Relaxed point defects in LiTa3O8 (C2/c)

Each is one defect in a periodic cell, named by the atoms that it adds and removes. Nearby atoms may have rearranged, and its site needn't be the most stable one. Unless it was free, the lattice is the bulk crystal's, which may come from another functional.

N in place of one O atom (Li8NO63Ta24, charge +3), loosely relaxed in r2SCAN:
96
Lattice="0.1755 0 10.0875 -9.3414 0 5.053 0 -11.5642 0" pbc="T T T"
O -0.858 -3.568 0.658
Ta -0.048 -1.826 1.217
Ta -2.085 -4.838 1.326
O -3.581 -9.251 2.012
O -3.386 -6.491 2.137
O -3.493 -3.728 2.074
O -3.274 -0.572 2.178
O -1.201 -10.801 2.917
O -1.255 -5.209 2.943
O -0.991 -2.094 2.9
O -1.066 -8.005 3.009
Ta -0.002 -9.461 3.708
Ta -4.581 -3.819 3.674
Li -4.622 -9.705 3.801
Ta -2.261 -6.772 3.85
Ta -6.891 -1.04 3.791
Ta -2.333 -0.99 3.78
Li -0.072 -4.002 4.044
O -8.233 -8.089 4.512
O -3.475 -2.296 4.459
O -3.372 -5.07 4.625
O -3.239 -11.002 4.701
O -8.087 -10.877 4.654
O -3.524 -7.899 4.705
O -7.918 -5.233 4.712
O -8.167 -2.145 4.764
O -1.002 -9.454 5.405
O -5.803 -6.555 5.429
O -1.294 -6.335 5.42
O -5.606 -3.713 5.382
O -5.984 -0.615 5.4
O -1.148 -0.707 5.482
O -5.695 -9.311 5.588
O -1.052 -3.48 5.665
Li -4.46 -1.845 6.106
Ta -6.762 -5.014 6.174
Ta -6.876 -10.58 6.281
Ta -2.283 -10.567 6.28
Li 0.108 -7.615 6.305
Li -9.255 -7.544 6.283
Ta -2.208 -4.778 6.341
Ta -4.552 -7.853 6.398
Ta 0.063 -1.95 6.424
O -3.471 -9.322 7.096
N -7.482 -3.11 7.096
O -8.148 -9.456 7.217
O -3.336 -6.526 7.203
O -3.549 -3.681 7.226
O -8.188 -0.587 7.171
O -3.251 -0.573 7.178
O -7.929 -6.215 7.269
O -6.617 -2.546 7.777
O -5.949 -11.127 7.88
O -5.723 -7.842 7.948
O -1.254 -5.207 7.935
O -1.131 -10.857 7.972
O -5.749 -5.085 7.991
O -1.013 -2.065 8.034
O -0.93 -8.097 8.071
Ta 0.145 -9.647 8.842
Ta -2.058 -6.825 8.809
Ta -2.414 -0.964 8.797
Li -4.602 -9.827 8.87
Ta -7.01 -6.739 8.883
Ta -4.453 -3.987 8.939
Ta -7.153 -0.734 8.969
O -3.666 -2.228 9.445
O -8.178 -8.017 9.581
O -8.067 -10.789 9.718
O -3.42 -7.847 9.716
O -3.214 -10.986 9.766
O -7.891 -5.158 9.772
O -3.231 -5.103 9.75
O -8.249 -2.074 9.773
O -1.13 -6.377 10.427
O -5.688 -3.629 10.396
O -5.96 -0.541 10.415
O -0.916 -9.505 10.467
O -5.76 -6.457 10.486
O -1.113 -0.706 10.452
O -5.624 -9.255 10.632
Ta -4.483 -7.701 11.336
Li -4.572 -1.747 11.301
Ta -6.748 -10.512 11.429
Ta -2.277 -10.532 11.374
Ta -6.963 -4.726 11.376
O -8.127 -3.483 12.145
O -8.11 -9.486 12.256
O -7.841 -6.342 12.253
O -7.969 -0.725 12.272
O -5.823 -11.001 12.985
O -5.568 -7.869 12.977
O -5.709 -5.052 12.972
O -5.553 -2.29 13.105
Ta -6.919 -6.838 13.816
Li -9.116 -3.999 13.932

N in place of one O atom (Li8NO63Ta24, atomic moments summing to 0.7 μB), loosely relaxed in r2SCAN:
96
Lattice="0.1755 0 10.0875 -9.3414 0 5.053 0 -11.5642 0" pbc="T T T"
Ta -2.232 -4.79 1.26
Ta 0.012 -1.922 1.262
O -3.58 -9.276 1.994
O -3.414 -6.506 2.115
O -3.566 -3.71 2.14
O -3.341 -0.548 2.196
O -1.212 -10.825 2.921
O -1.316 -5.214 2.867
O -1.091 -2.019 2.888
O -1.034 -8.061 3.044
Li -4.649 -9.735 3.778
Ta 0.062 -9.617 3.773
Ta -2.198 -6.794 3.776
Li 0.06 -3.963 3.81
Ta -4.642 -3.827 3.778
Ta -6.926 -1.002 3.76
Ta -2.409 -0.982 3.798
O -8.246 -8.07 4.526
O -3.55 -2.276 4.52
O -8.096 -10.828 4.643
O -3.38 -5.056 4.636
O -8.287 -2.017 4.637
O -3.271 -10.968 4.717
O -3.518 -7.864 4.671
O -7.958 -5.229 4.73
O -0.998 -9.499 5.422
O -5.843 -6.542 5.437
O -1.274 -6.355 5.379
O -5.699 -3.718 5.436
O -1.168 -0.725 5.45
O -5.997 -0.579 5.37
O -5.702 -9.292 5.573
O -1.007 -3.499 5.565
Ta -6.858 -10.566 6.288
Ta -2.334 -10.559 6.321
Ta -4.589 -7.747 6.318
Li -9.307 -7.619 6.314
Ta -6.998 -4.821 6.32
Ta -2.159 -4.778 6.29
Ta 0.097 -1.948 6.302
Li -4.611 -1.827 6.309
O -3.483 -9.281 7.058
N -8.239 -3.505 7.064
O -8.199 -9.514 7.189
O -3.331 -6.509 7.161
O -7.914 -6.377 7.241
O -3.487 -3.715 7.193
O -8.046 -0.746 7.169
O -3.229 -0.563 7.226
O -5.944 -11.006 7.898
O -1.228 -5.205 7.896
O -0.979 -2.066 7.939
O -1.112 -10.836 7.972
O -5.669 -7.863 7.953
O -5.803 -5.077 7.986
O -0.951 -8.06 8.086
O -5.696 -2.305 8.087
Li -4.57 -9.739 8.825
Ta 0.152 -9.612 8.828
Ta -2.102 -6.781 8.812
Ta -4.552 -3.835 8.838
Ta -6.823 -1.005 8.83
Ta -2.306 -0.997 8.837
Ta -7.001 -6.799 8.857
O -8.16 -8.076 9.572
O -3.46 -2.279 9.564
O -3.2 -10.976 9.741
O -8.007 -10.842 9.679
O -3.437 -7.84 9.707
O -3.28 -5.049 9.688
O -8.167 -2.066 9.714
O -7.883 -5.226 9.77
O -1.177 -6.354 10.42
O -5.899 -0.573 10.426
O -0.924 -9.489 10.463
O -5.777 -6.512 10.504
O -5.633 -3.716 10.474
O -1.121 -0.706 10.476
O -5.628 -9.278 10.611
O -0.864 -3.521 10.645
Ta -6.791 -10.551 11.333
Ta -2.263 -10.565 11.344
Ta -4.506 -7.738 11.35
Li -9.225 -7.616 11.355
Ta -6.965 -4.78 11.374
Li -4.521 -1.83 11.355
O -8.125 -3.499 12.089
O -8.119 -9.491 12.232
O -7.971 -0.721 12.191
O -7.841 -6.358 12.288
O -5.87 -10.986 12.939
O -5.579 -7.858 12.991
O -5.734 -5.057 13.021
O -5.595 -2.292 13.135
Ta -6.911 -6.799 13.888
Li -9.166 -3.961 13.887

N in place of one O atom (Li8NO63Ta24, charge +2, atomic moments summing to 0.7 μB), loosely relaxed in r2SCAN:
96
Lattice="0.1755 0 10.0875 -9.3414 0 5.053 0 -11.5642 0" pbc="T T T"
O -0.84 -3.587 0.672
Ta 0.004 -1.848 1.229
Ta -2.097 -4.835 1.326
O -3.574 -9.26 2.01
O -3.379 -6.498 2.135
O -3.49 -3.724 2.083
O -3.282 -0.571 2.183
O -1.199 -10.81 2.922
O -1.249 -5.217 2.937
O -1.001 -2.082 2.899
O -1.05 -8.031 3.034
Ta 0.03 -9.514 3.731
Ta -4.587 -3.822 3.695
Li -4.63 -9.717 3.795
Ta -2.236 -6.787 3.843
Ta -6.897 -1.025 3.774
Ta -2.335 -0.996 3.784
Li -0.019 -3.969 3.99
O -8.237 -8.079 4.511
O -3.49 -2.289 4.475
O -8.082 -10.852 4.641
O -3.359 -5.069 4.621
O -3.245 -10.994 4.702
O -3.526 -7.887 4.699
O -7.931 -5.214 4.726
O -8.216 -2.095 4.692
O -0.992 -9.476 5.412
O -1.291 -6.344 5.425
O -5.606 -3.746 5.376
O -5.988 -0.593 5.381
O -5.829 -6.53 5.455
O -1.165 -0.713 5.484
O -5.7 -9.295 5.581
O -1.047 -3.485 5.642
Li -4.503 -1.814 6.136
Ta -6.854 -4.906 6.235
Ta -6.872 -10.573 6.288
Ta -2.308 -10.554 6.29
Li -9.263 -7.565 6.292
Ta -2.207 -4.769 6.329
Ta -4.584 -7.804 6.374
Ta 0.059 -1.943 6.408
O -3.478 -9.298 7.077
O -8.154 -9.451 7.208
O -3.341 -6.518 7.197
O -3.549 -3.685 7.219
N -7.529 -3.141 7.175
O -8.172 -0.577 7.159
O -3.251 -0.562 7.192
O -7.927 -6.262 7.265
O -6.534 -2.509 7.81
O -5.937 -11.096 7.88
O -1.256 -5.201 7.929
O -1.131 -10.853 7.975
O -5.708 -7.86 7.96
O -5.751 -5.112 7.997
O -1.026 -2.077 8.024
O -0.935 -8.087 8.071
Ta 0.149 -9.64 8.835
Ta -2.068 -6.815 8.803
Ta -2.397 -0.966 8.811
Li -4.589 -9.808 8.853
Ta -7.009 -6.759 8.875
Ta -4.489 -3.971 8.923
Ta -7.065 -0.84 8.92
O -3.676 -2.216 9.436
O -8.167 -8.041 9.59
O -8.034 -10.831 9.681
O -3.421 -7.837 9.719
O -3.242 -5.076 9.736
O -3.207 -10.979 9.767
O -7.889 -5.183 9.779
O -8.263 -2.053 9.781
O -1.14 -6.375 10.422
O -5.677 -3.652 10.426
O -5.941 -0.567 10.405
O -0.912 -9.508 10.464
O -5.762 -6.476 10.498
O -1.11 -0.733 10.469
O -5.62 -9.263 10.631
Ta -4.485 -7.709 11.345
Li -4.563 -1.769 11.316
Ta -6.77 -10.526 11.384
Ta -2.264 -10.544 11.376
Li -9.217 -7.611 11.367
Ta -6.972 -4.743 11.386
O -8.133 -3.486 12.132
O -8.114 -9.489 12.239
O -7.975 -0.717 12.247
O -7.835 -6.341 12.281
O -5.838 -10.997 12.951
O -5.565 -7.856 12.991
O -5.708 -5.052 12.982
O -5.556 -2.289 13.11
Ta -6.904 -6.819 13.858
Li -9.138 -3.983 13.919
